Relaxed structures from a DFT study of a free-standing 0.43 nm thick (0001) film of Ru (P63/mmc); 2 atomic layers

They can include metastable forms, forms that only their symmetry keeps from distorting, and reference structures, such as a clean host or a free molecule. Many lattices were held, and may come from another functional.

A film (2 Ru atoms), relaxed in PBEsol:
2
Lattice="2.7087 0 0 1.3543 2.3458 0 0 0 17.1" pbc="T T F"
Ru 2.709 1.564 7.577
Ru 1.354 0.782 9.523

A film (2 Ru atoms), relaxed in r2SCAN:
2
Lattice="2.7087 0 0 1.3543 2.3458 0 0 0 17.1" pbc="T T F"
Ru 2.709 1.564 7.561
Ru 1.354 0.782 9.539
